Relaxed structures from a DFT study of these cases:
- MoCl5 adsorbed on a full inhibitor layer of aniline (bound by aniline → C6H6N* + ½ H2; 4.5 per nm²) on bare TiN(100)
- the reaction MoCl5 → MoCl5* (between the inhibitors) at a full inhibitor layer of aniline (bound by aniline → C6H6N* + ½ H2; 4.5 per nm²) on bare TiN(100)
- the reaction [C6H6N]* + MoCl5 → Cl* + [C6H6N]MoCl4 at a full inhibitor layer of aniline (bound by aniline → C6H6N* + ½ H2; 4.5 per nm²) on bare TiN(100)
- MoCl5 adsorbed on a full inhibitor layer of aniline (bound by aniline → C6H6N* + ½ H2; 4.5 per nm²), less one molecule per cell, on bare TiN(100)
- the reaction MoCl5 → MoCl4* + Cl* at a full inhibitor layer of aniline (bound by aniline → C6H6N* + ½ H2; 4.5 per nm²), less one molecule per cell, on bare TiN(100)

They can include metastable forms and reference structures, such as a clean host or a free molecule. Learned potentials proposed many of the starting structures, and made any amorphous part.

A slab (C48Cl5H48MoN88Ti80, net moment 1.7 μB), relaxed in r2SCAN+rVV10 with the first 80 atoms held:
270
Lattice="13.3585 0 0 0 13.3585 0 0 0 30" pbc="T T F"
N 0 0 6
N 6.679 0 6
Ti 4.676 0.668 6
Ti 11.355 0.668 6
N 2.672 1.336 6
N 9.351 1.336 6
Ti 0.668 2.004 6
Ti 7.347 2.004 6
N 5.343 2.672 6
N 12.023 2.672 6
Ti 3.34 3.34 6
Ti 10.019 3.34 6
N 1.336 4.008 6
N 8.015 4.008 6
Ti 6.011 4.676 6
Ti 12.691 4.676 6
N 4.008 5.343 6
N 10.687 5.343 6
Ti 2.004 6.011 6
Ti 8.683 6.011 6
N 0 6.679 6
N 6.679 6.679 6
Ti 4.676 7.347 6
Ti 11.355 7.347 6
N 2.672 8.015 6
N 9.351 8.015 6
Ti 0.668 8.683 6
Ti 7.347 8.683 6
N 5.343 9.351 6
N 12.023 9.351 6
Ti 3.34 10.019 6
Ti 10.019 10.019 6
N 1.336 10.687 6
N 8.015 10.687 6
Ti 6.011 11.355 6
Ti 12.691 11.355 6
N 4.008 12.023 6
N 10.687 12.023 6
Ti 2.004 12.691 6
Ti 8.683 12.691 6
Ti 0 0 8.112
Ti 6.679 0 8.112
N 4.676 0.668 8.112
N 11.355 0.668 8.112
Ti 2.672 1.336 8.112
Ti 9.351 1.336 8.112
N 0.668 2.004 8.112
N 7.347 2.004 8.112
Ti 5.343 2.672 8.112
Ti 12.023 2.672 8.112
N 3.34 3.34 8.112
N 10.019 3.34 8.112
Ti 1.336 4.008 8.112
Ti 8.015 4.008 8.112
N 6.011 4.676 8.112
N 12.691 4.676 8.112
Ti 4.008 5.343 8.112
Ti 10.687 5.343 8.112
N 2.004 6.011 8.112
N 8.683 6.011 8.112
Ti 0 6.679 8.112
Ti 6.679 6.679 8.112
N 4.676 7.347 8.112
N 11.355 7.347 8.112
Ti 2.672 8.015 8.112
Ti 9.351 8.015 8.112
N 0.668 8.683 8.112
N 7.347 8.683 8.112
Ti 5.343 9.351 8.112
Ti 12.023 9.351 8.112
N 3.34 10.019 8.112
N 10.019 10.019 8.112
Ti 1.336 10.687 8.112
Ti 8.015 10.687 8.112
N 6.011 11.355 8.112
N 12.691 11.355 8.112
Ti 4.008 12.023 8.112
Ti 10.687 12.023 8.112
N 2.004 12.691 8.112
N 8.683 12.691 8.112
Ti 4.7 0.651 10.223
Ti 11.38 0.65 10.222
N 2.678 1.329 10.239
N 9.358 1.329 10.239
Ti 0.67 2.002 10.23
Ti 7.349 2.002 10.23
N 5.338 2.679 10.243
N 12.017 2.678 10.244
Ti 3.31 3.354 10.222
Ti 9.989 3.356 10.224
Ti 6.058 4.688 10.229
Ti 12.736 4.688 10.227
N 4.008 5.343 10.25
Ti 1.961 6.004 10.219
Ti 8.639 6.003 10.223
Ti 4.702 7.33 10.222
Ti 11.379 7.329 10.222
N 2.679 8.008 10.239
N 9.358 8.007 10.239
Ti 0.671 8.684 10.228
Ti 7.35 8.682 10.23
N 5.338 9.358 10.243
N 12.017 9.358 10.244
Ti 3.311 10.035 10.222
Ti 9.99 10.034 10.223
Ti 6.058 11.367 10.229
Ti 12.737 11.368 10.229
Ti 1.96 12.683 10.221
Ti 8.639 12.682 10.221
N 6.676 0.007 10.257
N 13.356 0.007 10.257
N 1.338 4.001 10.252
N 8.018 4.001 10.255
N 10.686 5.343 10.252
N 6.677 6.686 10.258
N 13.356 6.687 10.255
N 1.339 10.681 10.254
N 8.018 10.68 10.254
N 4.007 12.023 10.25
N 10.687 12.022 10.25
Ti 2.661 1.342 12.231
Ti 9.344 1.341 12.227
Ti 5.35 2.662 12.225
Ti 12.03 2.661 12.225
Ti 4.002 5.346 12.241
Ti 10.682 5.345 12.246
Ti 2.665 8.022 12.227
Ti 9.344 8.021 12.228
Ti 5.351 9.341 12.225
Ti 12.03 9.342 12.225
Ti 4.003 12.025 12.241
Ti 10.681 12.024 12.242
N 4.645 0.669 12.326
N 11.324 0.668 12.325
N 0.669 2.004 12.328
N 7.349 2.003 12.328
N 3.361 3.333 12.329
N 10.04 3.331 12.336
N 6.005 4.68 12.337
N 12.686 4.681 12.33
N 2.018 6.017 12.32
N 8.694 6.015 12.327
N 4.646 7.348 12.325
N 11.324 7.348 12.323
N 0.673 8.687 12.325
N 7.35 8.684 12.331
N 3.362 10.011 12.332
N 10.041 10.01 12.334
N 6.005 11.36 12.337
N 12.685 11.36 12.336
N 2.015 12.696 12.325
N 8.695 12.695 12.324
Ti 1.368 4.005 12.542
Ti 6.65 6.67 12.54
Ti 13.335 6.675 12.527
Ti 1.371 10.683 12.547
Ti 8.049 10.682 12.546
Ti 6.651 13.35 12.536
Ti 13.328 13.351 12.542
Ti 8.047 4 12.55
H 9.523 1.719 14.43
H 2.923 1.779 14.386
H 2.889 8.429 14.425
H 9.511 8.407 14.423
N 6.582 0.162 14.492
N 13.249 0.156 14.494
N 1.428 4.025 14.488
N 8.095 4.011 14.5
N 6.567 6.834 14.494
N 13.264 6.86 14.471
N 1.444 10.709 14.497
N 8.113 10.713 14.497
H 5.141 4.558 14.602
H 11.857 4.579 14.564
H 5.156 11.246 14.603
H 11.813 11.244 14.584
H 0.464 0.946 14.793
H 7.147 0.959 14.784
H 1.027 4.897 14.832
H 7.702 4.892 14.83
H 0.478 7.648 14.772
H 7.137 7.627 14.791
H 1.054 11.59 14.83
H 7.735 11.601 14.825
C 2.487 2.008 15.358
C 9.138 2.002 15.409
C 2.468 8.687 15.396
C 9.116 8.684 15.4
C 1.764 3.204 15.537
C 5.186 5.109 15.538
C 11.864 5.143 15.492
C 5.212 11.791 15.541
C 11.878 11.777 15.528
C 8.433 3.211 15.565
C 5.912 6.314 15.594
C 12.585 6.35 15.56
C 1.766 9.897 15.557
C 8.432 9.904 15.559
C 5.941 12.995 15.596
C 12.609 12.978 15.595
H 3.349 0.259 16.242
H 10.014 0.279 16.331
H 3.28 6.926 16.303
H 9.935 6.929 16.307
C 2.802 1.176 16.424
C 9.476 1.205 16.494
C 2.754 7.857 16.472
C 9.418 7.865 16.477
H 4.129 3.604 16.629
H 10.795 3.642 16.578
C 11.291 4.601 16.635
H 4.158 10.285 16.635
H 10.843 10.25 16.611
C 4.639 4.556 16.688
C 4.672 11.235 16.693
C 11.355 11.201 16.679
C 6.056 0.277 16.846
C 6.013 6.96 16.842
C 12.659 7.009 16.802
C 12.735 0.243 16.852
H 6.591 1.218 16.904
H 13.266 1.185 16.921
C 1.41 3.547 16.859
C 8.105 3.593 16.884
H 6.545 7.903 16.901
H 13.195 7.949 16.862
C 1.412 10.258 16.875
C 8.097 10.278 16.879
H 0.875 4.475 17.038
H 7.582 4.53 17.041
H 0.895 11.199 17.037
H 7.59 11.223 17.041
C 2.436 1.533 17.715
C 9.148 1.607 17.783
C 2.38 8.227 17.758
C 9.077 8.253 17.768
C 1.753 2.731 17.922
C 4.766 5.195 17.917
C 11.381 5.259 17.856
C 12.069 6.467 17.93
C 1.72 9.441 17.948
C 11.516 11.814 17.917
C 4.812 11.871 17.922
C 8.469 2.811 17.966
C 5.453 6.405 17.98
C 8.423 9.47 17.955
C 12.205 13.023 17.993
C 5.503 13.079 17.986
H 2.679 0.895 18.555
H 9.429 0.996 18.631
H 2.595 7.576 18.596
H 9.322 7.617 18.61
H 10.934 4.834 18.745
H 4.333 4.755 18.807
H 11.115 11.349 18.809
H 4.389 11.428 18.815
H 5.61 0.238 18.932
H 12.335 0.165 18.945
H 1.487 3.02 18.93
H 5.555 6.924 18.926
H 12.147 6.978 18.882
H 1.43 9.748 18.946
H 8.227 3.148 18.968
H 8.159 9.794 18.955
Cl 11.68 2.612 20.287
Cl 1.074 5.415 20.36
Cl 11.33 5.677 21.374
Cl 1.344 2.348 21.471
Mo 13.021 4.018 21.467
Cl 12.959 4.02 23.702

A slab (C48H48N88Ti80), relaxed in r2SCAN+rVV10 with the first 80 atoms held:
264
Lattice="13.3585 0 0 0 13.3585 0 0 0 27.5" pbc="T T F"
N 0 0 6
N 6.679 0 6
Ti 4.676 0.668 6
Ti 11.355 0.668 6
N 2.672 1.336 6
N 9.351 1.336 6
Ti 0.668 2.004 6
Ti 7.347 2.004 6
N 5.343 2.672 6
N 12.023 2.672 6
Ti 3.34 3.34 6
Ti 10.019 3.34 6
N 1.336 4.008 6
N 8.015 4.008 6
Ti 6.011 4.676 6
Ti 12.691 4.676 6
N 4.008 5.343 6
N 10.687 5.343 6
Ti 2.004 6.011 6
Ti 8.683 6.011 6
N 0 6.679 6
N 6.679 6.679 6
Ti 4.676 7.347 6
Ti 11.355 7.347 6
N 2.672 8.015 6
N 9.351 8.015 6
Ti 0.668 8.683 6
Ti 7.347 8.683 6
N 5.343 9.351 6
N 12.023 9.351 6
Ti 3.34 10.019 6
Ti 10.019 10.019 6
N 1.336 10.687 6
N 8.015 10.687 6
Ti 6.011 11.355 6
Ti 12.691 11.355 6
N 4.008 12.023 6
N 10.687 12.023 6
Ti 2.004 12.691 6
Ti 8.683 12.691 6
Ti 0 0 8.112
Ti 6.679 0 8.112
N 4.676 0.668 8.112
N 11.355 0.668 8.112
Ti 2.672 1.336 8.112
Ti 9.351 1.336 8.112
N 0.668 2.004 8.112
N 7.347 2.004 8.112
Ti 5.343 2.672 8.112
Ti 12.023 2.672 8.112
N 3.34 3.34 8.112
N 10.019 3.34 8.112
Ti 1.336 4.008 8.112
Ti 8.015 4.008 8.112
N 6.011 4.676 8.112
N 12.691 4.676 8.112
Ti 4.008 5.343 8.112
Ti 10.687 5.343 8.112
N 2.004 6.011 8.112
N 8.683 6.011 8.112
Ti 0 6.679 8.112
Ti 6.679 6.679 8.112
N 4.676 7.347 8.112
N 11.355 7.347 8.112
Ti 2.672 8.015 8.112
Ti 9.351 8.015 8.112
N 0.668 8.683 8.112
N 7.347 8.683 8.112
Ti 5.343 9.351 8.112
Ti 12.023 9.351 8.112
N 3.34 10.019 8.112
N 10.019 10.019 8.112
Ti 1.336 10.687 8.112
Ti 8.015 10.687 8.112
N 6.011 11.355 8.112
N 12.691 11.355 8.112
Ti 4.008 12.023 8.112
Ti 10.687 12.023 8.112
N 2.004 12.691 8.112
N 8.683 12.691 8.112
N 13.356 0.005 10.24
Ti 11.368 0.643 10.209
Ti 4.7 0.652 10.223
N 2.681 1.33 10.245
N 9.356 1.331 10.247
Ti 0.677 2 10.206
Ti 7.345 1.994 10.232
N 5.338 2.678 10.245
N 12.016 2.679 10.235
Ti 3.313 3.358 10.232
Ti 9.981 3.362 10.224
Ti 6.059 4.68 10.234
Ti 12.737 4.694 10.223
N 4.008 5.34 10.24
N 10.686 5.347 10.244
Ti 1.96 6.01 10.229
Ti 8.638 6.014 10.229
Ti 4.707 7.322 10.222
Ti 11.384 7.339 10.236
N 2.681 8.011 10.243
N 9.36 8.009 10.242
Ti 0.67 8.689 10.229
Ti 7.354 8.674 10.233
N 5.339 9.358 10.246
N 12.015 9.358 10.242
Ti 3.312 10.034 10.223
Ti 9.989 10.037 10.233
N 1.341 10.682 10.249
Ti 6.058 11.369 10.231
Ti 12.731 11.358 10.223
N 4.011 12.021 10.246
Ti 1.972 12.681 10.214
Ti 8.648 12.682 10.23
N 6.68 0.003 10.263
N 1.338 4.004 10.253
N 8.015 4.003 10.264
N 6.676 6.68 10.26
N 13.357 6.692 10.259
N 8.017 10.68 10.261
N 10.686 12.02 10.258
Ti 2.671 1.348 12.244
Ti 9.355 1.344 12.234
Ti 5.35 2.657 12.231
Ti 12.022 2.656 12.204
Ti 4.007 5.326 12.244
Ti 10.701 5.348 12.221
Ti 2.673 8.033 12.225
Ti 5.355 9.345 12.23
Ti 12.03 9.352 12.226
Ti 4.001 12.028 12.237
N 4.655 0.667 12.343
N 11.334 0.681 12.29
N 0.672 1.99 12.261
N 7.346 1.994 12.318
N 10.045 3.343 12.345
N 12.672 4.672 12.318
N 2.012 6.012 12.326
N 8.684 6.025 12.341
N 4.654 7.357 12.306
Ti 9.327 8.009 12.253
N 0.677 8.706 12.332
N 7.341 8.67 12.311
N 10.039 10.016 12.339
N 6.008 11.36 12.349
N 12.689 11.359 12.31
Ti 10.695 12.033 12.279
N 2.015 12.708 12.307
N 8.707 12.688 12.342
Ti 0.002 0.008 12.418
N 3.345 3.344 12.355
N 6.003 4.66 12.365
N 11.355 7.353 12.372
N 3.356 10.014 12.358
Ti 1.324 3.989 12.46
Ti 8.016 4.003 12.538
Ti 8.04 10.669 12.528
Ti 6.665 13.346 12.54
Ti -0.001 6.714 12.555
Ti 6.625 6.682 12.572
Ti 1.359 10.686 12.564
H 3.724 6.09 14.215
H 9.849 8.518 14.253
N 13.195 0.239 14.407
H 3.245 2.314 14.417
N 6.709 0.166 14.511
N 0.997 3.765 14.458
N 8.298 3.88 14.502
N 0.141 6.653 14.501
N 6.389 6.751 14.52
N 7.972 10.445 14.485
N 1.346 10.951 14.48
H 5.008 11.437 14.638
H 0.969 11.904 14.592
H 0.249 1.115 14.715
H 9.293 3.998 14.673
H 0.1 4.159 14.731
H 0.774 5.874 14.682
H 7.309 0.945 14.773
H 12.168 11.234 14.818
H 5.703 3.296 14.884
H 12.536 9.092 14.931
H 7.465 11.207 14.929
H 7.257 7.06 14.96
H 2.435 8.56 15.028
C 9.196 8.438 15.123
C 12.012 13.355 15.064
C 4.166 5.958 15.199
C 11.535 12.038 15.175
C 2.589 2.103 15.258
C 1.424 2.881 15.42
C 8.301 9.493 15.407
H 11.57 2.056 15.525
C 5.475 6.399 15.483
C 11.23 1.028 15.624
C 5.258 11.889 15.595
C 6.157 12.972 15.641
C 7.661 3.698 15.704
C 13.057 7.159 15.704
C 1.645 10.447 15.718
C 6.3 3.351 15.792
H 10.246 6.708 15.827
C 12.551 8.459 15.818
H 2.334 5.15 15.918
C 2.221 9.181 15.895
C 10.392 11.763 15.913
H 3.882 0.607 16.07
C 9.53 7.483 16.079
H 10.101 10.735 16.059
C 2.983 1.188 16.225
C 3.317 5.5 16.197
C 10.073 0.739 16.334
C 9.658 12.779 16.501
C 0.701 2.706 16.621
C 7.824 9.575 16.736
H 4.074 10.497 16.692
H 0.901 12.188 16.729
H 9.501 1.549 16.774
H 13.153 3.281 16.775
H 0.219 5.393 16.824
C 5.828 6.434 16.849
C 4.733 11.348 16.758
C 6.493 0.115 16.915
C 8.376 3.824 16.913
H 9.424 4.11 16.868
C 13.154 6.39 16.88
C 1.35 11.21 16.864
H 7.182 0.946 16.978
C 5.707 3.109 17.017
H 7.163 10.392 17.002
H 4.661 2.842 17.053
H 6.824 6.76 17.107
C 12.192 8.977 17.05
H 11.858 10.004 17.122
H 8.778 12.545 17.085
C 2.489 8.705 17.168
H 2.933 7.728 17.283
C 2.259 1.036 17.401
C 9.035 7.577 17.37
C 3.711 5.493 17.525
C 1.115 1.806 17.589
C 8.205 8.653 17.692
C 4.97 6 17.839
C 5.063 11.869 18.003
H 2.582 0.32 18.145
C 7.772 3.585 18.137
H 9.315 6.847 18.118
C 12.767 6.904 18.106
C 1.62 10.726 18.13
C 5.948 12.941 18.07
C 6.434 3.22 18.199
C 12.288 8.206 18.201
H 3.044 5.12 18.292
C 2.194 9.469 18.293
H 0.527 1.698 18.493
H 7.829 8.762 18.703
H 5.308 6.022 18.87
H 4.637 11.437 18.9
H 6.222 0.013 19.027
H 8.355 3.687 19.046
H 12.865 6.291 18.996
H 1.377 11.333 18.996
H 5.954 3.032 19.152
H 12.006 8.622 19.16
H 2.4 9.079 19.282

A slab (C48Cl5H48MoN88Ti80, net moment 2.1 μB), relaxed in r2SCAN+rVV10 with the first 80 atoms held:
270
Lattice="13.3585 0 0 0 13.3585 0 0 0 30" pbc="T T F"
N 0 0 6
N 6.679 0 6
Ti 4.676 0.668 6
Ti 11.355 0.668 6
N 2.672 1.336 6
N 9.351 1.336 6
Ti 0.668 2.004 6
Ti 7.347 2.004 6
N 5.343 2.672 6
N 12.023 2.672 6
Ti 3.34 3.34 6
Ti 10.019 3.34 6
N 1.336 4.008 6
N 8.015 4.008 6
Ti 6.011 4.676 6
Ti 12.691 4.676 6
N 4.008 5.343 6
N 10.687 5.343 6
Ti 2.004 6.011 6
Ti 8.683 6.011 6
N 0 6.679 6
N 6.679 6.679 6
Ti 4.676 7.347 6
Ti 11.355 7.347 6
N 2.672 8.015 6
N 9.351 8.015 6
Ti 0.668 8.683 6
Ti 7.347 8.683 6
N 5.343 9.351 6
N 12.023 9.351 6
Ti 3.34 10.019 6
Ti 10.019 10.019 6
N 1.336 10.687 6
N 8.015 10.687 6
Ti 6.011 11.355 6
Ti 12.691 11.355 6
N 4.008 12.023 6
N 10.687 12.023 6
Ti 2.004 12.691 6
Ti 8.683 12.691 6
Ti 0 0 8.112
Ti 6.679 0 8.112
N 4.676 0.668 8.112
N 11.355 0.668 8.112
Ti 2.672 1.336 8.112
Ti 9.351 1.336 8.112
N 0.668 2.004 8.112
N 7.347 2.004 8.112
Ti 5.343 2.672 8.112
Ti 12.023 2.672 8.112
N 3.34 3.34 8.112
N 10.019 3.34 8.112
Ti 1.336 4.008 8.112
Ti 8.015 4.008 8.112
N 6.011 4.676 8.112
N 12.691 4.676 8.112
Ti 4.008 5.343 8.112
Ti 10.687 5.343 8.112
N 2.004 6.011 8.112
N 8.683 6.011 8.112
Ti 0 6.679 8.112
Ti 6.679 6.679 8.112
N 4.676 7.347 8.112
N 11.355 7.347 8.112
Ti 2.672 8.015 8.112
Ti 9.351 8.015 8.112
N 0.668 8.683 8.112
N 7.347 8.683 8.112
Ti 5.343 9.351 8.112
Ti 12.023 9.351 8.112
N 3.34 10.019 8.112
N 10.019 10.019 8.112
Ti 1.336 10.687 8.112
Ti 8.015 10.687 8.112
N 6.011 11.355 8.112
N 12.691 11.355 8.112
Ti 4.008 12.023 8.112
Ti 10.687 12.023 8.112
N 2.004 12.691 8.112
N 8.683 12.691 8.112
Ti 4.696 0.652 10.224
Ti 11.367 0.68 10.236
N 2.67 1.331 10.232
N 9.359 1.336 10.245
Ti 7.36 1.986 10.233
N 5.342 2.675 10.236
Ti 3.307 3.349 10.211
Ti 6.044 4.688 10.239
N 4.003 5.343 10.245
Ti 1.956 6.002 10.23
Ti 8.651 6.003 10.232
Ti 4.703 7.328 10.215
Ti 11.389 7.306 10.22
N 2.68 8.008 10.241
N 9.362 8.007 10.235
Ti 0.672 8.683 10.221
Ti 7.348 8.677 10.222
N 5.338 9.356 10.24
N 12.017 9.357 10.233
Ti 3.309 10.033 10.22
Ti 9.984 10.033 10.212
N 1.339 10.685 10.244
Ti 6.062 11.361 10.219
Ti 12.738 11.379 10.217
N 4.007 12.021 10.243
N 10.687 12.029 10.249
Ti 1.961 12.692 10.212
Ti 8.646 12.695 10.227
N 6.675 -0.001 10.255
N 13.351 0.016 10.256
Ti 0.652 2.013 10.255
N 12.019 2.686 10.279
Ti 10.018 3.356 10.259
N 1.334 4.003 10.268
N 8.018 3.996 10.256
Ti 12.723 4.683 10.255
N 10.688 5.339 10.253
N 0.001 6.681 10.268
N 6.679 6.681 10.257
N 8.019 10.681 10.25
Ti 2.648 1.333 12.24
Ti 5.348 2.659 12.215
Ti 4.023 5.349 12.238
Ti 2.673 8.023 12.225
Ti 9.347 8.016 12.218
Ti 5.354 9.345 12.223
Ti 12.026 9.349 12.201
Ti 3.997 12.019 12.225
Ti 10.681 12.024 12.235
N 4.65 0.661 12.322
N 11.338 0.66 12.301
Ti 9.34 1.345 12.325
N 7.325 1.993 12.33
N 3.374 3.332 12.283
N 10.017 3.342 12.331
Ti 10.678 5.359 12.341
N 2.019 6.014 12.345
N 8.668 6.022 12.308
N 4.649 7.349 12.324
N 11.342 7.371 12.295
N 0.676 8.705 12.291
N 7.36 8.686 12.305
N 3.36 10.007 12.336
N 10.048 10.004 12.322
N 6.001 11.338 12.328
N 12.679 11.36 12.321
N 2.014 12.703 12.299
N 8.688 12.669 12.303
N 0.677 2.009 12.357
Ti 12.023 2.686 12.375
Ti 8.003 4 12.389
N 5.996 4.674 12.377
N 12.718 4.711 12.363
Ti 6.648 6.684 12.537
Ti 1.37 10.693 12.52
Ti 6.636 13.308 12.534
Ti 13.321 13.347 12.528
Ti 1.405 4.013 12.554
Ti 13.348 6.671 12.638
Ti 8.066 10.655 12.554
H 3.356 1.784 14.114
H 0.224 8.153 14.342
N 1.432 10.872 14.447
N 13.254 0.071 14.483
N 1.736 3.926 14.521
N 6.583 7.002 14.484
N 0.004 7.172 14.521
N 8.194 10.607 14.492
N 6.578 13.27 14.489
N 8.144 4.118 14.599
H 8.345 5.122 14.611
H 9.627 8.266 14.572
H 2.541 8.454 14.645
H 4.989 11.092 14.65
H 11.807 11.17 14.633
H 1.054 11.803 14.647
Cl 9.337 1.236 14.717
Cl 10.603 5.562 14.732
H 7.263 7.722 14.724
H 7.261 0.619 14.765
H 0.422 0.898 14.756
H 6.083 2.334 14.824
H 4.693 5.095 14.753
H 7.804 11.5 14.792
C 2.752 1.763 15.02
Cl 11.957 2.849 14.99
H 1.441 4.77 15.005
C 2.067 2.935 15.41
C 9.247 8.646 15.522
C 11.838 11.754 15.55
H 3.481 13.175 15.544
C 4.846 5.726 15.628
C 5.804 6.752 15.592
C 2.361 8.962 15.591
C 8.547 9.863 15.592
C 1.802 10.244 15.603
C 5.273 11.532 15.603
C 6.096 12.67 15.633
C 12.559 12.957 15.581
C 6.332 2.871 15.734
C 7.322 3.86 15.709
C 2.968 0.704 15.895
Mo 9.734 3.417 15.911
C 13.141 7.1 15.89
H 12.648 9.186 16.028
H 0.015 4.984 16.099
C 13.298 5.925 16.624
H 10.144 7.03 16.602
C 12.805 8.27 16.586
H 2.996 7.286 16.714
C 9.569 7.94 16.674
H 4.279 10.023 16.73
H 10.773 10.291 16.679
C 11.27 11.247 16.709
C 12.635 0.284 16.807
H 13.164 1.224 16.84
C 1.75 3.022 16.788
H 3.525 4.562 16.83
C 4.213 5.395 16.816
H 8.206 5.482 16.836
C 6.01 7.492 16.775
C 2.63 8.295 16.766
H 6.707 8.319 16.757
C 4.865 10.926 16.78
H 7.215 0.598 16.946
H 4.895 1.852 16.929
C 5.691 2.581 16.918
C 7.604 4.582 16.889
C 8.22 10.33 16.881
C 1.588 10.853 16.856
H 1.143 11.84 16.887
C 6.496 13.151 16.896
H 7.735 11.288 16.969
C 2.594 0.797 17.227
H 1.286 3.923 17.16
Cl 9.381 1.823 17.62
C 2.027 1.992 17.667
Cl 10.592 4.65 17.706
C 9.205 8.405 17.931
C 11.365 11.929 17.915
H 2.777 13.332 17.904
C 13.259 5.953 18.011
C 4.484 6.085 17.992
C 5.372 7.154 17.954
C 12.704 8.281 17.963
C 2.423 8.905 17.997
C 8.531 9.618 18.022
C 1.906 10.197 18.029
C 5.21 11.457 18.019
C 12.046 13.14 17.951
C 6.072 3.202 18.111
C 7.007 4.214 18.093
C 6.028 12.579 18.067
H 12.445 9.206 18.464
H 0.034 5.031 18.565
H 1.76 2.112 18.712
C 12.969 7.127 18.693
H 5.576 7.735 18.847
H 9.473 7.835 18.812
H 10.902 11.523 18.806
H 12.112 0.348 18.873
H 3.991 5.801 18.914
H 2.637 8.366 18.911
H 4.859 10.979 18.926
H 5.583 2.923 19.036
H 7.261 4.756 18.995
H 8.251 10.026 18.988
H 1.721 10.69 18.978
H 6.35 12.991 19.017
H 12.921 7.135 19.775
